Relaxed structures from a DFT study of these cases:
- the reaction La(hfac)2* + Hhfac(g) → La(hfac)3* + H* (on O) at a top La atom (originally bonded to 6 O) on bare hexagonal La2O3(0001)
- the reaction La(hfac)3* + 3 H* (on O) → La vacancy holding 3 H + La(hfac)3(g) at a top La atom (originally bonded to 6 O) on bare hexagonal La2O3(0001)
- the reaction La* + 3 Hhfac(g) → La vacancy holding 3 H + La(hfac)3(g) at a top La atom (originally bonded to 6 O) on bare hexagonal La2O3(0001)
- the etch reaction 1/2 La2O3(s) + 3 Hhfac(g) → La(hfac)3(g) + 1.5 H2O(g) of bulk La2O3 (P-3m1)
- a top La atom (originally bonded to 6 O) carrying 2 hfac (the surface has 2 H on its O atoms) on bare hexagonal La2O3(0001)
- a top La atom (originally bonded to 6 O) carrying 3 hfac (the surface has 3 H on its O atoms) on bare hexagonal La2O3(0001)

They can include metastable forms and reference structures, such as a clean host or a free molecule. Learned potentials proposed many of the starting structures, and made any amorphous part.

A slab (C15F18H6La36O60), relaxed in r2SCAN+rVV10 with the first 45 atoms held:
135
Lattice="11.7859 0 0 -5.893 10.2069 0 0 0 30" pbc="T T F"
O 1.963 1.134 6
O 5.891 1.134 6
O 9.82 1.134 6
O -0.001 4.536 6
O 3.927 4.536 6
O 7.856 4.536 6
O -1.966 7.938 6
O 1.963 7.938 6
O 5.891 7.938 6
La -0.001 2.267 6.603
La 3.928 2.267 6.603
La 7.856 2.267 6.603
La -1.965 5.67 6.603
La 1.963 5.67 6.603
La 5.892 5.67 6.603
La -3.93 9.072 6.603
La -0.001 9.072 6.603
La 3.928 9.072 6.603
O 3.926 0 8.106
O 7.855 0 8.106
O 11.784 0 8.106
O 1.962 3.402 8.106
O 5.891 3.402 8.106
O 9.819 3.402 8.106
O -0.002 6.805 8.106
O 3.926 6.805 8.106
O 7.855 6.805 8.106
La 1.96 1.131 9.585
La 5.888 1.131 9.585
La 9.817 1.131 9.585
La -0.005 4.533 9.585
La 3.924 4.533 9.585
La 7.853 4.533 9.585
La -1.969 7.936 9.585
La 1.96 7.936 9.585
La 5.888 7.936 9.585
O -0.004 2.265 10.241
O 3.924 2.265 10.241
O 7.853 2.265 10.241
O -1.968 5.668 10.241
O 1.96 5.668 10.241
O 5.889 5.668 10.241
O -3.933 9.07 10.241
O -0.004 9.07 10.241
O 3.924 9.07 10.241
O 5.883 1.089 11.982
O 9.874 1.124 12.048
O 1.939 1.159 11.973
O -0.034 4.46 11.99
O -1.861 7.961 12.045
O 3.922 4.536 12.078
O 1.936 7.946 12.098
O 7.811 4.612 12.191
O 5.81 7.926 12.254
La 3.93 2.211 12.694
La 0.018 2.253 12.681
La 7.837 2.253 12.667
La 1.876 5.637 12.724
La -1.911 5.699 12.704
La 5.834 5.662 12.699
La -3.859 9.103 12.716
La 0.039 9.123 12.798
La 3.822 9.124 12.772
O 7.884 0.441 14.086
O -1.953 3.396 14.228
O 0.397 0.007 14.332
O 3.738 0.153 14.277
O 5.699 2.989 14.333
O -0.119 6.325 14.302
O -3.605 7.224 14.313
O 2.148 3.249 14.354
O 3.148 6.326 14.548
O 5.93 5.727 15.169
O 3.903 8.914 15.225
O 0.246 8.928 15.384
La 7.921 4.472 15.5
La 3.987 4.462 15.607
La 6.001 8.007 15.606
La 9.783 1.108 15.668
La 1.936 1.185 15.72
La 6.066 1.055 15.773
La -1.809 7.834 15.761
La -0.16 4.496 15.87
La 2.105 7.722 16.128
O -0.06 2.233 16.285
O 7.923 2.378 16.307
O -2.141 5.568 16.375
O -3.83 9.02 16.737
O 4.003 2.236 16.817
O 2.022 5.18 16.94
O 4.421 6.743 17.38
O 8.098 0.025 17.57
O -0.137 6.883 17.631
O 5.091 9.649 17.558
H -3.863 9.038 17.698
H 4.022 2.055 17.764
H 1.999 5.232 17.901
F 7.084 6.365 17.943
O -1.238 9.57 17.919
F 5.95 4.514 17.976
C 8.501 0.674 18.562
C 6.108 5.707 18.626
C 4.797 6.494 18.565
F 6.317 1.646 18.667
F -0.54 4.433 18.692
C 4.974 10.184 18.68
C -0.591 6.823 18.801
O 2.243 7.84 18.839
F 1.293 0.733 18.96
C -1.372 9.14 19.078
C 9.756 0.649 19.186
C 7.534 1.666 19.244
F 8 2.92 19.192
C -0.346 5.483 19.526
C -1.216 7.818 19.541
C -5.541 10.148 19.536
F -5.038 8.895 19.55
F 3.861 1.159 19.699
F 6.57 5.447 19.836
C 4.196 6.834 19.753
C 2.974 7.552 19.786
F 0.941 5.399 19.934
H 9.863 1.187 20.117
C -1.756 10.15 20.194
F 7.373 1.364 20.539
F -1.121 5.29 20.59
H -1.482 7.606 20.566
H 4.684 6.589 20.685
F 0.197 0.342 20.791
F -2.844 9.732 20.868
F 5.12 0.08 21.088
C 2.543 8.008 21.201
F 1.401 8.685 21.176
F 3.49 8.8 21.745
F 2.391 6.95 22.018

A slab (C15F18H6La36O60), relaxed in r2SCAN+rVV10 with the first 45 atoms held:
135
Lattice="11.7859 0 0 -5.893 10.2069 0 0 0 30" pbc="T T F"
O 1.963 1.134 6
O 5.891 1.134 6
O 9.82 1.134 6
O -0.001 4.536 6
O 3.927 4.536 6
O 7.856 4.536 6
O -1.966 7.938 6
O 1.963 7.938 6
O 5.891 7.938 6
La -0.001 2.267 6.603
La 3.928 2.267 6.603
La 7.856 2.267 6.603
La -1.965 5.67 6.603
La 1.963 5.67 6.603
La 5.892 5.67 6.603
La -3.93 9.072 6.603
La -0.001 9.072 6.603
La 3.928 9.072 6.603
O 3.926 0 8.106
O 7.855 0 8.106
O 11.784 0 8.106
O 1.962 3.402 8.106
O 5.891 3.402 8.106
O 9.819 3.402 8.106
O -0.002 6.805 8.106
O 3.926 6.805 8.106
O 7.855 6.805 8.106
La 1.96 1.131 9.585
La 5.888 1.131 9.585
La 9.817 1.131 9.585
La -0.005 4.533 9.585
La 3.924 4.533 9.585
La 7.853 4.533 9.585
La -1.969 7.936 9.585
La 1.96 7.936 9.585
La 5.888 7.936 9.585
O -0.004 2.265 10.241
O 3.924 2.265 10.241
O 7.853 2.265 10.241
O -1.968 5.668 10.241
O 1.96 5.668 10.241
O 5.889 5.668 10.241
O -3.933 9.07 10.241
O -0.004 9.07 10.241
O 3.924 9.07 10.241
O 1.949 1.138 11.977
O 5.859 1.119 11.974
O 9.863 1.14 12.039
O -0.014 4.468 11.963
O 3.913 4.525 12.043
O -1.887 7.982 12.015
O 1.932 7.933 12.078
O 7.813 4.578 12.323
O 5.853 7.933 12.334
La 3.911 2.227 12.697
La 7.831 2.187 12.671
La 0.018 2.254 12.694
La 1.889 5.631 12.714
La -1.878 5.719 12.704
La 5.796 5.658 12.705
La -3.846 9.109 12.71
La 0.049 9.136 12.773
La 3.8 9.136 12.802
O 7.84 0.25 13.909
O 0.3 0.139 14.298
O 3.764 0.17 14.276
O 5.643 3.057 14.305
O -1.783 3.486 14.295
O -3.433 7.029 14.281
O 2.041 3.385 14.393
O -0.063 6.283 14.358
O 3.305 6.423 14.436
O 5.992 5.727 15.212
La 7.883 4.436 15.283
O 0.152 8.951 15.346
O 3.898 9.012 15.316
La 3.992 4.529 15.623
La 6.031 8.067 15.553
La 5.996 1.051 15.732
La 1.929 1.097 15.805
La 9.861 1.104 15.8
La -0.037 4.445 15.841
La -1.934 7.983 15.8
O 7.888 2.318 15.982
La 2.043 7.784 15.991
O -0.028 2.232 16.436
O -3.879 9.055 16.451
O -2.277 5.472 16.708
O 4.01 2.274 16.767
O 2.057 5.337 16.865
O 4.722 6.71 17.413
O 2.104 10.061 17.532
O -0.219 7.011 17.596
H 4.039 2.125 17.719
H -2.436 5.368 17.652
O 5.205 9.543 17.671
H 2.107 5.526 17.81
O -1.054 9.812 17.889
F 6.954 4.965 18.287
F 9.053 2.323 18.475
C 5.408 6.733 18.464
F 6.882 2.124 18.652
F 4.885 4.422 18.658
O 2.36 7.426 18.662
C 5.722 9.162 18.738
C 8.162 0.138 18.758
F -0.031 4.694 18.795
C -0.577 7.03 18.797
C 5.822 5.338 18.963
F 1.455 0.639 19.052
C 8.064 1.637 19.092
C -1.127 9.423 19.068
C 5.906 7.834 19.165
C -0.615 5.664 19.527
C 0.362 0.088 19.636
F 4.148 1.464 19.639
C -1.002 8.112 19.563
F -1.904 5.284 19.714
C 2.58 8.098 19.677
F -0.549 1.057 19.769
C 2.534 9.497 19.815
H 6.436 7.655 20.089
C 4.53 0.289 20.162
F 6.092 5.253 20.257
F 8.15 1.921 20.39
H -1.203 7.944 20.613
F -0.027 5.684 20.719
F 3.144 6.034 20.726
H 2.687 9.922 20.796
F 5.663 0.511 20.854
F -5.173 9.889 20.857
C 2.89 7.322 20.98
F -2.301 10.114 21.038
F 3.954 7.835 21.623
F 1.847 7.386 21.825

A slab (C15F18H6La36O60), relaxed in r2SCAN+rVV10 with the first 45 atoms held:
135
Lattice="11.7859 0 0 -5.893 10.2069 0 0 0 30" pbc="T T F"
O 1.963 1.134 6
O 5.891 1.134 6
O 9.82 1.134 6
O -0.001 4.536 6
O 3.927 4.536 6
O 7.856 4.536 6
O -1.966 7.938 6
O 1.963 7.938 6
O 5.891 7.938 6
La -0.001 2.267 6.603
La 3.928 2.267 6.603
La 7.856 2.267 6.603
La -1.965 5.67 6.603
La 1.963 5.67 6.603
La 5.892 5.67 6.603
La -3.93 9.072 6.603
La -0.001 9.072 6.603
La 3.928 9.072 6.603
O 3.926 0 8.106
O 7.855 0 8.106
O 11.784 0 8.106
O 1.962 3.402 8.106
O 5.891 3.402 8.106
O 9.819 3.402 8.106
O -0.002 6.805 8.106
O 3.926 6.805 8.106
O 7.855 6.805 8.106
La 1.96 1.131 9.585
La 5.888 1.131 9.585
La 9.817 1.131 9.585
La -0.005 4.533 9.585
La 3.924 4.533 9.585
La 7.853 4.533 9.585
La -1.969 7.936 9.585
La 1.96 7.936 9.585
La 5.888 7.936 9.585
O -0.004 2.265 10.241
O 3.924 2.265 10.241
O 7.853 2.265 10.241
O -1.968 5.668 10.241
O 1.96 5.668 10.241
O 5.889 5.668 10.241
O -3.933 9.07 10.241
O -0.004 9.07 10.241
O 3.924 9.07 10.241
O 1.949 1.139 11.979
O 5.858 1.119 11.974
O 9.862 1.141 12.042
O -0.015 4.47 11.963
O 3.912 4.525 12.042
O -1.886 7.982 12.013
O 1.933 7.929 12.076
O 7.812 4.577 12.348
O 5.853 7.938 12.321
La 3.91 2.226 12.699
La 7.829 2.18 12.673
La 0.019 2.256 12.696
La 1.889 5.63 12.715
La -1.876 5.722 12.707
La 5.791 5.664 12.702
La -3.844 9.108 12.711
La 0.052 9.133 12.774
La 3.799 9.135 12.798
O 7.831 0.232 13.891
O 0.302 0.146 14.307
O 3.771 0.18 14.286
O 5.63 3.052 14.316
O -1.763 3.493 14.295
O -3.441 7.053 14.275
O 2.045 3.386 14.399
O -0.06 6.286 14.357
O 3.298 6.413 14.445
O 5.989 5.727 15.196
La 7.878 4.435 15.263
O 3.901 9.008 15.309
O 0.154 8.947 15.365
La 3.993 4.523 15.629
La 6.043 8.067 15.553
La 5.993 1.048 15.731
La 1.933 1.099 15.815
La 9.874 1.1 15.795
La -0.039 4.449 15.841
La -1.93 7.977 15.813
O 7.9 2.312 15.939
La 2.05 7.783 15.994
O -0.027 2.237 16.444
O -3.879 9.059 16.46
O -2.305 5.517 16.659
O 4.021 2.266 16.791
O 2.063 5.321 16.89
O 4.775 6.707 17.423
O 2.07 10.099 17.51
H -2.337 5.387 17.61
O -0.197 6.909 17.629
H 4.041 2.134 17.746
O 5.193 9.55 17.659
H 2.127 5.517 17.832
O -1.093 9.692 17.911
F 6.952 4.978 18.285
F 8.927 2.41 18.489
C 5.428 6.756 18.493
F 6.758 2.127 18.564
O 2.457 7.507 18.623
C 8.107 0.193 18.735
C 5.684 9.193 18.747
F 4.9 4.454 18.759
F -0.793 4.583 18.855
C -0.471 6.942 18.855
C 5.853 5.369 19.005
F 1.403 0.677 19.073
C 7.941 1.687 19.06
C -1.127 9.314 19.094
C 5.875 7.875 19.201
C 0.291 0.143 19.634
F 4.115 1.35 19.647
C -0.271 5.598 19.6
C -0.926 8.017 19.612
C 2.628 8.175 19.649
F -0.622 1.117 19.707
F 1.025 5.303 19.764
C 2.512 9.57 19.797
H 6.374 7.719 20.145
C 4.486 0.178 20.181
F 6.183 5.305 20.287
F 7.952 1.974 20.36
F 3.444 6.189 20.694
H -1.077 7.87 20.671
F -0.86 5.552 20.793
H 2.637 10.002 20.777
F 5.589 0.406 20.917
F -5.289 9.978 20.878
C 2.937 7.398 20.951
F -2.376 9.99 21.017
F 1.805 7.232 21.663
F 3.808 8.053 21.735

A slab (C15F18H6La36O60), relaxed in r2SCAN+rVV10 with the first 45 atoms held:
135
Lattice="11.7859 0 0 -5.893 10.2069 0 0 0 30" pbc="T T F"
O 1.963 1.134 6
O 5.891 1.134 6
O 9.82 1.134 6
O -0.001 4.536 6
O 3.927 4.536 6
O 7.856 4.536 6
O -1.966 7.938 6
O 1.963 7.938 6
O 5.891 7.938 6
La -0.001 2.267 6.603
La 3.928 2.267 6.603
La 7.856 2.267 6.603
La -1.965 5.67 6.603
La 1.963 5.67 6.603
La 5.892 5.67 6.603
La -3.93 9.072 6.603
La -0.001 9.072 6.603
La 3.928 9.072 6.603
O 3.926 0 8.106
O 7.855 0 8.106
O 11.784 0 8.106
O 1.962 3.402 8.106
O 5.891 3.402 8.106
O 9.819 3.402 8.106
O -0.002 6.805 8.106
O 3.926 6.805 8.106
O 7.855 6.805 8.106
La 1.96 1.131 9.585
La 5.888 1.131 9.585
La 9.817 1.131 9.585
La -0.005 4.533 9.585
La 3.924 4.533 9.585
La 7.853 4.533 9.585
La -1.969 7.936 9.585
La 1.96 7.936 9.585
La 5.888 7.936 9.585
O -0.004 2.265 10.241
O 3.924 2.265 10.241
O 7.853 2.265 10.241
O -1.968 5.668 10.241
O 1.96 5.668 10.241
O 5.889 5.668 10.241
O -3.933 9.07 10.241
O -0.004 9.07 10.241
O 3.924 9.07 10.241
O 5.887 1.088 11.98
O 1.927 1.164 11.983
O -0.031 4.446 12.007
O 9.889 1.112 12.078
O 3.927 4.554 12.074
O 7.799 4.614 12.121
O 1.932 7.948 12.106
O -1.847 7.952 12.058
O 5.81 7.923 12.207
La 3.932 2.225 12.677
La 0.018 2.254 12.712
La 7.849 2.274 12.658
La 1.876 5.633 12.734
La -1.928 5.664 12.708
La 5.852 5.668 12.697
La -3.862 9.089 12.697
La 0.034 9.132 12.783
La 3.837 9.103 12.775
O 7.861 0.455 14.113
O 9.683 3.434 14.192
O 3.746 0.167 14.254
O 5.747 3.024 14.314
O 2.247 3.257 14.322
O -3.611 7.156 14.269
O -5.444 10.113 14.32
O -0.15 6.306 14.364
O 3.143 6.353 14.54
O 5.904 5.755 15.193
O 3.911 8.926 15.24
La 7.884 4.467 15.544
O 0.2 8.943 15.455
La 3.976 4.474 15.583
La 6.006 8.032 15.648
La 6.08 1.077 15.72
La 9.736 1.114 15.671
La 1.952 1.171 15.67
La -1.824 7.781 15.684
O -0.065 2.247 16.018
La -0.177 4.531 16.015
La 2.103 7.741 16.146
O 7.906 2.371 16.397
O -2.179 5.576 16.437
O -3.767 9.051 16.738
O 3.989 2.192 16.833
O 2.075 5.282 16.914
O 4.45 6.894 17.441
O 5.152 9.856 17.548
O 2.201 10.114 17.501
O -0.209 6.919 17.678
H -3.805 9.057 17.701
H 4.023 2.205 17.795
F 5.922 4.478 17.942
H 1.89 5.174 17.853
F 7.034 6.346 17.955
F -1.226 9.219 18.249
C 8.391 0.457 18.588
F 6.137 1.27 18.594
O 0.122 4.149 18.612
C 6.068 5.667 18.621
C 4.743 6.435 18.583
C 4.919 10.187 18.733
C -0.607 6.998 18.864
O 2.17 7.766 18.954
F 1.278 0.562 19.191
C -1.369 8.289 19.228
C 9.616 0.465 19.264
C 7.276 1.229 19.327
F -2.694 8.016 19.296
F 7.633 2.49 19.582
C -0.155 4.724 19.681
F 6.527 8.756 19.68
C -5.656 10.049 19.669
F 6.531 5.374 19.822
C 4.04 6.527 19.761
C -0.542 6.056 19.884
C 2.842 7.278 19.863
H 9.632 0.875 20.263
F -1.023 8.852 20.376
F 6.971 0.647 20.492
H 4.471 6.118 20.662
F 0.019 0.214 20.923
F -1.13 2.942 20.895
F 1.033 3.107 20.941
C -0.104 3.816 20.928
H -0.844 6.359 20.875
C 2.406 7.525 21.328
F 1.273 8.207 21.416
F 2.249 6.356 21.979
F 3.363 8.222 21.976
F -0.185 4.484 22.085

A slab (C15F18H6La36O60), relaxed in r2SCAN+rVV10 with the first 45 atoms held:
135
Lattice="11.7859 0 0 -5.893 10.2069 0 0 0 30" pbc="T T F"
O 1.963 1.134 6
O 5.891 1.134 6
O 9.82 1.134 6
O -0.001 4.536 6
O 3.927 4.536 6
O 7.856 4.536 6
O -1.966 7.938 6
O 1.963 7.938 6
O 5.891 7.938 6
La -0.001 2.267 6.603
La 3.928 2.267 6.603
La 7.856 2.267 6.603
La -1.965 5.67 6.603
La 1.963 5.67 6.603
La 5.892 5.67 6.603
La -3.93 9.072 6.603
La -0.001 9.072 6.603
La 3.928 9.072 6.603
O 3.926 0 8.106
O 7.855 0 8.106
O 11.784 0 8.106
O 1.962 3.402 8.106
O 5.891 3.402 8.106
O 9.819 3.402 8.106
O -0.002 6.805 8.106
O 3.926 6.805 8.106
O 7.855 6.805 8.106
La 1.96 1.131 9.585
La 5.888 1.131 9.585
La 9.817 1.131 9.585
La -0.005 4.533 9.585
La 3.924 4.533 9.585
La 7.853 4.533 9.585
La -1.969 7.936 9.585
La 1.96 7.936 9.585
La 5.888 7.936 9.585
O -0.004 2.265 10.241
O 3.924 2.265 10.241
O 7.853 2.265 10.241
O -1.968 5.668 10.241
O 1.96 5.668 10.241
O 5.889 5.668 10.241
O -3.933 9.07 10.241
O -0.004 9.07 10.241
O 3.924 9.07 10.241
O 1.944 1.143 11.979
O 5.904 1.086 12.007
O -0.041 4.433 12
O -1.877 7.974 12.036
O 9.863 1.114 12.076
O 3.934 4.563 12.054
O 7.796 4.597 12.12
O 1.948 7.976 12.115
O 5.819 7.935 12.226
La 0.031 2.231 12.734
La 3.92 2.249 12.68
La 7.852 2.285 12.674
La 1.868 5.622 12.731
La -1.933 5.684 12.704
La 5.849 5.662 12.694
La -3.879 9.096 12.693
La 0.007 9.101 12.745
La 3.871 9.12 12.79
O 0.325 0.011 14.211
O -3.59 7.026 14.193
O 3.826 0.236 14.285
O 5.721 3.047 14.321
O 2.211 3.319 14.262
O 9.656 3.464 14.302
O -0.137 6.24 14.325
O 7.895 0.701 14.362
O 3.18 6.424 14.499
O 5.899 5.764 15.198
O 0.234 8.908 15.25
O 3.882 9.013 15.302
La 7.85 4.571 15.49
La 5.886 1.032 15.639
La 3.918 4.511 15.596
La 6.035 8.067 15.576
La 1.922 1.105 15.745
La 9.75 1.087 15.821
La -1.937 7.893 15.76
La -0.262 4.561 15.948
O -0.07 2.265 16.103
La 2.055 7.759 16.074
O -3.841 9.056 16.406
O -2.279 5.614 16.482
O 7.752 2.43 16.711
O 3.913 2.294 16.795
O 1.94 5.26 16.866
O 4.57 6.676 17.418
O -0.269 6.984 17.609
H 7.684 2.479 17.669
O 5.381 9.471 17.738
O -0.967 9.734 17.663
H 3.932 2.242 17.756
H 1.994 5.444 17.813
O 2.544 10.052 17.822
F 6.212 4.417 17.994
C 5.372 6.592 18.38
F 10.134 1.856 18.522
F 1.493 0.769 18.643
C 6.142 8.935 18.564
O 2.226 7.326 18.701
C -0.595 7.107 18.813
C 5.529 5.164 18.93
C 6.189 7.575 18.934
C -0.792 9.533 18.884
F 5.853 1.56 19.016
F -0.319 4.739 18.958
C 2.905 10.152 19.029
F 4.338 4.567 19.065
C -4.694 9.861 19.344
C 9.307 1.341 19.469
C -0.739 8.296 19.532
F 8.293 2.224 19.6
F -2.22 5.572 19.592
C -0.897 5.799 19.57
C 5.212 0.609 19.734
H 6.883 7.281 19.708
F -3.549 9.25 19.661
C 2.575 7.841 19.77
F 4.005 1.12 20.032
C 2.91 9.182 20.018
F 6.195 5.055 20.069
F 0.62 0.054 20.487
F 9.971 1.34 20.619
H -0.805 8.257 20.611
F 2.279 5.664 20.693
F -0.473 5.819 20.837
F 5.877 0.436 20.877
C 2.707 6.891 20.983
H 3.229 9.454 21.013
F 4 6.792 21.363
F 2.011 7.341 22.04

A slab (C15F18H6La36O60), relaxed in r2SCAN+rVV10 with the first 45 atoms held:
135
Lattice="11.7859 0 0 -5.893 10.2069 0 0 0 30" pbc="T T F"
O 1.963 1.134 6
O 5.891 1.134 6
O 9.82 1.134 6
O -0.001 4.536 6
O 3.927 4.536 6
O 7.856 4.536 6
O -1.966 7.938 6
O 1.963 7.938 6
O 5.891 7.938 6
La -0.001 2.267 6.603
La 3.928 2.267 6.603
La 7.856 2.267 6.603
La -1.965 5.67 6.603
La 1.963 5.67 6.603
La 5.892 5.67 6.603
La -3.93 9.072 6.603
La -0.001 9.072 6.603
La 3.928 9.072 6.603
O 3.926 0 8.106
O 7.855 0 8.106
O 11.784 0 8.106
O 1.962 3.402 8.106
O 5.891 3.402 8.106
O 9.819 3.402 8.106
O -0.002 6.805 8.106
O 3.926 6.805 8.106
O 7.855 6.805 8.106
La 1.96 1.131 9.585
La 5.888 1.131 9.585
La 9.817 1.131 9.585
La -0.005 4.533 9.585
La 3.924 4.533 9.585
La 7.853 4.533 9.585
La -1.969 7.936 9.585
La 1.96 7.936 9.585
La 5.888 7.936 9.585
O -0.004 2.265 10.241
O 3.924 2.265 10.241
O 7.853 2.265 10.241
O -1.968 5.668 10.241
O 1.96 5.668 10.241
O 5.889 5.668 10.241
O -3.933 9.07 10.241
O -0.004 9.07 10.241
O 3.924 9.07 10.241
O 5.896 1.045 11.996
O 1.927 1.142 11.975
O 7.769 4.594 12.026
O -1.886 7.969 12.028
O 9.899 1.147 12.086
O 0.011 4.453 12.061
O 3.905 4.621 12.167
O 1.974 7.917 12.171
O 5.815 7.92 12.181
La 7.827 2.29 12.65
La 0.058 2.24 12.742
La 3.945 2.208 12.691
La -1.977 5.668 12.681
La 5.894 5.664 12.693
La -3.86 9.092 12.711
La 3.879 9.149 12.746
La 1.854 5.641 12.778
La 0.01 9.074 12.809
O 7.939 0.471 14.147
O 9.492 3.528 14.149
O 2.274 3.131 14.244
O -0.358 6.433 14.212
O 3.76 0.159 14.251
O 5.748 3.005 14.324
O -3.673 7.112 14.335
O -5.457 10.034 14.343
O 5.698 5.781 15.144
O 2.279 5.892 15.188
O 3.869 8.68 15.156
O 0.247 8.923 15.459
La 9.678 1.138 15.608
O -0.167 2.296 15.585
La 7.898 4.519 15.596
La 6.077 1.06 15.721
La 1.94 1.238 15.711
La 3.906 4.349 15.701
La -1.807 7.775 15.75
La 6.034 8.027 15.653
La -0.004 4.595 15.792
La 2.084 7.853 16.341
O 7.911 2.41 16.42
O -2.067 5.556 16.445
O 4.143 2.036 16.814
O -3.781 9.066 16.756
O 1.936 3.686 17.091
O 4.209 6.579 17.501
O 5.066 9.823 17.483
O 8.09 0.013 17.578
O 0.195 6.476 17.703
H -3.647 9.147 17.705
H 3.998 2.034 17.765
F 6.969 6.346 17.948
H 1.907 3.585 18.045
F 5.862 4.477 18.011
O -1.183 9.055 18.068
C 10.866 0.281 18.545
C 8.45 0.744 18.525
F 1.266 1.164 18.564
F -0.447 3.983 18.65
F 6.167 1.406 18.726
C 6.022 5.664 18.665
C 4.705 6.445 18.66
C -0.299 6.349 18.86
C 9.74 0.918 19.05
O 2.255 7.94 19.061
C -1.274 8.584 19.21
C 0.393 0.431 19.318
C 7.372 1.509 19.312
F 7.668 2.806 19.441
C -0.078 4.97 19.505
F -4.943 9.434 19.512
C -0.97 7.276 19.636
F 3.553 0.429 19.809
F 1.232 4.782 19.779
H 9.846 1.534 19.931
F 6.538 5.406 19.851
C 4.239 6.904 19.869
C 3.023 7.625 19.971
C -1.814 9.515 20.327
F 0.29 1.041 20.493
F 7.269 0.999 20.548
F -0.753 4.773 20.636
H -1.239 6.998 20.643
H 4.799 6.694 20.767
F -2.777 8.903 21.042
F -0.854 9.874 21.183
C 2.664 8.085 21.404
F 1.386 8.424 21.511
F 3.415 9.159 21.732
F 2.921 7.126 22.311

A slab (C15F18H6La36O60), relaxed in r2SCAN+rVV10 with the first 45 atoms held:
135
Lattice="11.7859 0 0 -5.893 10.2069 0 0 0 30" pbc="T T F"
O 1.963 1.134 6
O 5.891 1.134 6
O 9.82 1.134 6
O -0.001 4.536 6
O 3.927 4.536 6
O 7.856 4.536 6
O -1.966 7.938 6
O 1.963 7.938 6
O 5.891 7.938 6
La -0.001 2.267 6.603
La 3.928 2.267 6.603
La 7.856 2.267 6.603
La -1.965 5.67 6.603
La 1.963 5.67 6.603
La 5.892 5.67 6.603
La -3.93 9.072 6.603
La -0.001 9.072 6.603
La 3.928 9.072 6.603
O 3.926 0 8.106
O 7.855 0 8.106
O 11.784 0 8.106
O 1.962 3.402 8.106
O 5.891 3.402 8.106
O 9.819 3.402 8.106
O -0.002 6.805 8.106
O 3.926 6.805 8.106
O 7.855 6.805 8.106
La 1.96 1.131 9.585
La 5.888 1.131 9.585
La 9.817 1.131 9.585
La -0.005 4.533 9.585
La 3.924 4.533 9.585
La 7.853 4.533 9.585
La -1.969 7.936 9.585
La 1.96 7.936 9.585
La 5.888 7.936 9.585
O -0.004 2.265 10.241
O 3.924 2.265 10.241
O 7.853 2.265 10.241
O -1.968 5.668 10.241
O 1.96 5.668 10.241
O 5.889 5.668 10.241
O -3.933 9.07 10.241
O -0.004 9.07 10.241
O 3.924 9.07 10.241
O 5.879 1.106 11.98
O 9.872 1.128 12.036
O 1.931 1.156 11.975
O -0.027 4.468 11.98
O 3.915 4.53 12.044
O -1.866 7.958 12.037
O 1.938 7.932 12.083
O 7.818 4.607 12.247
O 5.824 7.925 12.3
La 3.919 2.223 12.686
La 7.847 2.223 12.692
La 0.002 2.26 12.688
La 1.895 5.632 12.715
La -1.893 5.699 12.7
La 5.81 5.652 12.706
La -3.852 9.109 12.705
La 0.055 9.13 12.771
La 3.803 9.129 12.784
O 7.876 0.308 13.97
O -1.87 3.416 14.229
O 0.407 0.015 14.345
O 3.737 0.185 14.299
O 5.622 3.022 14.312
O -0.059 6.324 14.322
O -3.566 7.231 14.316
O 2.121 3.284 14.37
O 3.302 6.39 14.45
O 5.994 5.726 15.201
O 0.191 8.927 15.336
O 3.912 8.972 15.295
La 7.952 4.476 15.45
La 5.998 8.026 15.545
La 4.014 4.496 15.623
La 5.993 1.041 15.73
La 1.938 1.208 15.717
La 9.79 1.086 15.802
La -1.83 7.835 15.761
La -0.146 4.485 15.871
La 2.055 7.741 16.008
O 7.871 2.32 16.087
O -0.06 2.214 16.344
O -2.142 5.557 16.401
O 4.005 2.25 16.795
O 2.035 5.268 16.843
O -3.836 9.022 16.776
O 4.726 6.637 17.416
O 2.128 10.012 17.548
O -0.157 6.934 17.622
H 4.041 2.123 17.749
H -3.831 9.087 17.736
O 5.154 9.468 17.713
H 2.061 5.459 17.789
O -1.039 9.721 17.88
F 6.868 4.888 18.308
C 5.34 6.659 18.509
F 8.94 2.281 18.584
O 2.376 7.361 18.641
F 6.769 2.028 18.68
F 4.803 4.358 18.719
F -0.315 4.533 18.675
C -0.726 6.897 18.735
C 8.092 0.07 18.787
C 5.566 9.089 18.826
C 5.755 5.265 19.006
C -1.246 9.295 19.032
C 7.951 1.561 19.147
F 1.299 0.519 19.257
C 5.753 7.764 19.26
C -0.86 5.517 19.424
C -1.252 7.961 19.473
F 3.984 1.314 19.63
F -2.14 5.201 19.641
C 2.49 8.015 19.683
C 0.137 0.016 19.762
F 11.044 1.015 19.797
C 2.394 9.41 19.845
C 4.388 0.139 20.142
H 6.203 7.589 20.226
F 6.045 5.182 20.295
F 7.983 1.813 20.455
H -1.599 7.755 20.477
F -0.227 5.498 20.605
F 3.028 5.942 20.726
F 5.515 0.374 20.835
H 2.461 9.816 20.843
C 2.731 7.218 20.988
F -5.51 9.829 21.012
F -2.439 9.942 21.014
F 3.743 7.739 21.706
F 1.636 7.245 21.765
